Relaxed structures: Sr2HfIrO6

In Sr2HfIrO6, every Hf atom was replaced by Ti, Zr or Sn. Each began in the structure of Sr2HfIrO6, and the atoms and the lattice relaxed within its symmetry.

Sr2HfIrO6 (C2/m), spin-polarized, relaxed in PBEsol:
{"group": "C2/m", "cell": {"a": 9.772, "b": 5.632, "c": 5.691, "beta": 125.43}, "sites": [["Hf", "2a", 0, 0, 0], ["Ir", "2d", 0, 0.5, 0.5], ["O", "4i", 0.2459, 0.5, 0.8035], ["O", "8j", 0.0303, 0.2538, 0.2841], ["Sr", "4i", 0.2485, 0, 0.7443]]}

Sr2HfIrO6 (C2/m), spin-polarized, relaxed in r2SCAN+D3(BJ):
{"group": "C2/m", "cell": {"a": 9.792, "b": 5.643, "c": 5.708, "beta": 125.51}, "sites": [["Hf", "2a", 0, 0, 0], ["Ir", "2d", 0, 0.5, 0.5], ["O", "4i", 0.2461, 0.5, 0.8031], ["O", "8j", 0.0301, 0.2536, 0.2832], ["Sr", "4i", 0.2486, 0, 0.745]]}

Sr2HfIrO6 (C2/m), spin-polarized, relaxed in HSE06:
{"group": "C2/m", "cell": {"a": 9.786, "b": 5.64, "c": 5.748, "beta": 125.73}, "sites": [["Hf", "2a", 0, 0, 0], ["Ir", "2d", 0, 0.5, 0.5], ["O", "4i", 0.244, 0.5, 0.8046], ["O", "8j", 0.0324, 0.2543, 0.2843], ["Sr", "4i", 0.2473, 0, 0.7426]]}

Sr2TiIrO6 (C2/m), relaxed in PBEsol:
{"group": "C2/m", "cell": {"a": 9.555, "b": 5.509, "c": 5.534, "beta": 125.39}, "sites": [["Ir", "2d", 0, 0.5, 0.5], ["O", "4i", 0.2477, 0, 0.2801], ["O", "8j", 0.0165, 0.2479, 0.7689], ["Sr", "4i", 0.2498, 0, 0.7505], ["Ti", "2a", 0, 0, 0]]}

Sr2TiIrO6 (C2/m), relaxed in r2SCAN+D3(BJ):
{"group": "C2/m", "cell": {"a": 9.574, "b": 5.521, "c": 5.542, "beta": 125.37}, "sites": [["Ir", "2d", 0, 0.5, 0.5], ["O", "4i", 0.2473, 0, 0.2764], ["O", "8j", 0.0148, 0.2475, 0.7676], ["Sr", "4i", 0.2499, 0, 0.7503], ["Ti", "2a", 0, 0, 0]]}

Sr2TiIrO6 (C2/m), relaxed in HSE06:
{"group": "C2/m", "cell": {"a": 9.548, "b": 5.534, "c": 5.544, "beta": 125.48}, "sites": [["Ir", "2d", 0, 0.5, 0.5], ["O", "4i", 0.2479, 0, 0.271], ["O", "8j", 0.0118, 0.2469, 0.7651], ["Sr", "4i", 0.2499, 0, 0.7503], ["Ti", "2a", 0, 0, 0]]}

Sr2ZrIrO6 (C2/m), spin-polarized, relaxed in PBEsol:
{"group": "C2/m", "cell": {"a": 9.793, "b": 5.647, "c": 5.704, "beta": 125.41}, "sites": [["Ir", "2d", 0, 0.5, 0.5], ["O", "4i", 0.245, 0.5, 0.8023], ["O", "8j", 0.0301, 0.2546, 0.2849], ["Sr", "4i", 0.2484, 0, 0.7441], ["Zr", "2a", 0, 0, 0]]}

Sr2ZrIrO6 (C2/m), spin-polarized, relaxed in r2SCAN+D3(BJ):
{"group": "C2/m", "cell": {"a": 9.816, "b": 5.659, "c": 5.726, "beta": 125.5}, "sites": [["Ir", "2d", 0, 0.5, 0.5], ["O", "4i", 0.2449, 0.5, 0.8034], ["O", "8j", 0.0309, 0.2545, 0.2851], ["Sr", "4i", 0.2484, 0, 0.7444], ["Zr", "2a", 0, 0, 0]]}

Sr2ZrIrO6 (C2/m), spin-polarized, relaxed in HSE06:
{"group": "C2/m", "cell": {"a": 9.803, "b": 5.649, "c": 5.758, "beta": 125.72}, "sites": [["Ir", "2d", 0, 0.5, 0.5], ["O", "4i", 0.2433, 0.5, 0.8043], ["O", "8j", 0.0325, 0.2546, 0.285], ["Sr", "4i", 0.2471, 0, 0.7424], ["Zr", "2a", 0, 0, 0]]}

Sr2SnIrO6 (C2/m), spin-polarized, relaxed in PBEsol:
{"group": "C2/m", "cell": {"a": 9.726, "b": 5.594, "c": 5.725, "beta": 125.34}, "sites": [["Ir", "2d", 0, 0.5, 0.5], ["O", "4i", 0.2469, 0.5, 0.8288], ["O", "8j", 0.0463, 0.2526, 0.3011], ["Sn", "2a", 0, 0, 0], ["Sr", "4i", 0.2476, 0, 0.7397]]}

Sr2SnIrO6 (C2/m), spin-polarized, relaxed in r2SCAN+D3(BJ):
{"group": "C2/m", "cell": {"a": 9.77, "b": 5.587, "c": 5.703, "beta": 125.25}, "sites": [["Ir", "2d", 0, 0.5, 0.5], ["O", "4i", 0.2495, 0, 0.1729], ["O", "8j", 0.0431, 0.2522, 0.2979], ["Sn", "2a", 0, 0, 0], ["Sr", "4i", 0.2486, 0, 0.7426]]}

Sr2SnIrO6 (C2/m), spin-polarized, relaxed in HSE06:
{"group": "C2/m", "cell": {"a": 9.786, "b": 5.588, "c": 5.686, "beta": 125.11}, "sites": [["Ir", "2d", 0, 0.5, 0.5], ["O", "4i", 0.2487, 0, 0.1736], ["O", "8j", 0.0424, 0.2531, 0.2983], ["Sn", "2a", 0, 0, 0], ["Sr", "4i", 0.2488, 0, 0.7426]]}

Sr2TiIrO6 (C2/m), held on the lattice of Sr2HfIrO6, relaxed in r2SCAN:
{"group": "C2/m", "cell": {"a": 9.819, "b": 5.661, "c": 5.72, "beta": 125.49}, "sites": [["Ir", "2d", 0, 0.5, 0.5], ["O", "4i", 0.2474, 0, 0.23], ["O", "8j", 0.0086, 0.2481, 0.256], ["Sr", "4i", 0.2497, 0, 0.75], ["Ti", "2a", 0, 0, 0]]}

Sr2TiIrO6 (C2/m), held on the lattice of Sr2HfIrO6, relaxed in PBEsol:
{"group": "C2/m", "cell": {"a": 9.772, "b": 5.633, "c": 5.691, "beta": 125.43}, "sites": [["Ir", "2d", 0, 0.5, 0.5], ["O", "4i", 0.248, 0, 0.2264], ["O", "8j", 0.0107, 0.2486, 0.2586], ["Sr", "4i", 0.2496, 0, 0.7498], ["Ti", "2a", 0, 0, 0]]}

Sr2TiIrO6 (C2/m), held on the lattice of Sr2HfIrO6, relaxed in r2SCAN+D3(BJ):
{"group": "C2/m", "cell": {"a": 9.792, "b": 5.643, "c": 5.708, "beta": 125.51}, "sites": [["Ir", "2d", 0, 0.5, 0.5], ["O", "4i", 0.2474, 0, 0.2292], ["O", "8j", 0.009, 0.2481, 0.2564], ["Sr", "4i", 0.2497, 0, 0.7499], ["Ti", "2a", 0, 0, 0]]}
